Relaxed structures from a DFT study of Cl at the Σ9 (221)[1-10] symmetric tilt grain boundary in fcc Ir

They can include metastable forms and reference structures, such as a clean host or a free molecule. Learned potentials proposed many of the starting structures, and made any amorphous part.

A slab (ClIr151), relaxed in r2SCAN with the first 24 atoms held:
152
Lattice="5.4376 8.1564 0 -5.4376 8.1564 0 0 0 36.75" pbc="T T F"
Ir -2.041 6.624 16.655
Ir 0.678 6.623 16.655
Ir 3.397 6.624 16.655
Ir 0.678 14.78 16.655
Ir -0.682 4.281 17.218
Ir 2.037 4.28 17.218
Ir -0.681 12.437 17.218
Ir 2.037 12.437 17.218
Ir 0.678 2.099 17.826
Ir -2.041 10.255 17.826
Ir 0.678 10.255 17.826
Ir 3.397 10.255 17.826
Ir -3.401 6.177 18.92
Ir -0.682 6.177 18.92
Ir 2.037 6.177 18.92
Ir -0.681 14.333 18.92
Ir -4.76 8.358 19.527
Ir -2.041 8.359 19.527
Ir 0.678 8.359 19.527
Ir 3.397 8.359 19.527
Ir -0.682 2.546 20.09
Ir -3.401 10.701 20.09
Ir -0.681 10.702 20.09
Ir 2.037 10.702 20.09
Ir 0.68 1.943 6.501
Ir -2.039 10.1 6.501
Ir 0.68 10.1 6.501
Ir 3.398 10.1 6.501
Ir -3.4 7.925 7.084
Ir -0.681 7.925 7.084
Ir 2.038 7.925 7.084
Ir 4.757 7.925 7.084
Ir -2.042 5.708 7.699
Ir 0.677 5.708 7.699
Ir 3.396 5.708 7.699
Ir 0.677 13.864 7.699
Ir -0.681 3.438 8.208
Ir 2.038 3.438 8.208
Ir -0.681 11.594 8.208
Ir 2.038 11.594 8.208
Ir 0.68 1.144 8.962
Ir -2.038 9.301 8.962
Ir 0.68 9.301 8.962
Ir 3.399 9.301 8.962
Ir -3.398 7.006 9.602
Ir -0.68 7.006 9.602
Ir 2.039 7.006 9.602
Ir -0.679 15.163 9.602
Ir -2.037 4.742 10.197
Ir 0.682 4.742 10.197
Ir -2.037 12.898 10.197
Ir 0.681 12.898 10.197
Ir -0.68 2.49 10.86
Ir -3.399 10.646 10.86
Ir -0.68 10.646 10.86
Ir 2.039 10.646 10.86
Ir -4.76 8.376 11.476
Ir -2.042 8.376 11.476
Ir 0.677 8.376 11.476
Ir 3.396 8.376 11.476
Ir -3.399 6.123 12.144
Ir -0.681 6.123 12.144
Ir 2.038 6.123 12.145
Ir -0.681 14.28 12.144
Ir -2.039 3.882 12.763
Ir 0.68 3.883 12.763
Ir -2.039 12.039 12.763
Ir 0.68 12.039 12.763
Ir -0.681 1.596 13.4
Ir -3.4 9.753 13.4
Ir -0.681 9.752 13.401
Ir 2.038 9.752 13.4
Ir -4.76 7.477 14.07
Ir -2.041 7.478 14.069
Ir 0.678 7.477 14.07
Ir 3.397 7.477 14.069
Ir -3.4 5.224 14.695
Ir -0.682 5.224 14.695
Ir 2.037 5.224 14.695
Ir -0.682 13.381 14.695
Ir 0.678 2.955 15.318
Ir -2.04 11.112 15.318
Ir 0.679 11.112 15.318
Ir 3.397 11.112 15.318
Ir -3.401 8.846 15.96
Ir -0.681 8.846 15.96
Ir 2.037 8.846 15.96
Ir 4.756 8.846 15.96
Ir -2.041 4.767 20.784
Ir 0.678 4.769 20.783
Ir -2.041 12.922 20.78
Ir 0.678 12.925 20.783
Ir -3.4 7.032 21.428
Ir -0.681 7.033 21.428
Ir 2.039 7.033 21.424
Ir -0.683 15.189 21.424
Ir 0.677 1.145 22.046
Ir 0.678 9.301 22.046
Ir 3.397 9.302 22.047
Ir -2.041 9.298 22.066
Ir -0.681 3.397 22.672
Ir 2.037 3.399 22.674
Ir -0.681 11.556 22.674
Ir 2.037 11.553 22.673
Ir -2.041 5.673 23.339
Ir 0.679 5.672 23.341
Ir 3.397 5.669 23.342
Ir 0.678 13.829 23.341
Ir -3.406 7.953 23.995
Ir -0.673 7.953 23.995
Ir 2.041 7.957 23.978
Ir 4.756 7.956 23.978
Ir 0.681 2.044 24.598
Ir -2.04 10.205 24.599
Ir 0.676 10.2 24.598
Ir 3.398 10.197 24.597
Ir -0.68 4.293 25.264
Ir 2.04 4.293 25.262
Ir 2.035 12.449 25.263
Ir -0.683 12.451 25.263
Ir -2.039 6.566 25.889
Ir 0.675 6.565 25.877
Ir 3.398 6.556 25.871
Ir 0.685 14.721 25.877
Ir -3.391 8.827 26.539
Ir -0.686 8.829 26.539
Ir 2.041 8.811 26.541
Ir 4.759 8.811 26.54
Ir 0.701 2.93 27.148
Ir 0.657 11.088 27.146
Ir 3.398 11.081 27.132
Ir -2.039 11.126 27.218
Ir -3.399 5.234 27.765
Ir -0.677 5.235 27.763
Ir 2.056 5.211 27.812
Ir -0.697 13.368 27.812
Ir -2.041 7.542 28.526
Ir 3.397 7.459 28.491
Ir -4.77 7.515 28.554
Ir 0.688 7.516 28.551
Ir -0.679 1.613 29.035
Ir -3.428 9.781 29.019
Ir -0.654 9.78 29.021
Ir 2.034 9.769 29.036
Ir 0.619 3.837 29.62
Ir 0.736 11.995 29.619
Ir -2.041 3.823 29.657
Ir -3.379 6.013 30.226
Ir -0.698 6.012 30.225
Ir 1.989 6.001 30.25
Ir -0.63 14.156 30.252
Cl 3.397 5.387 32.029
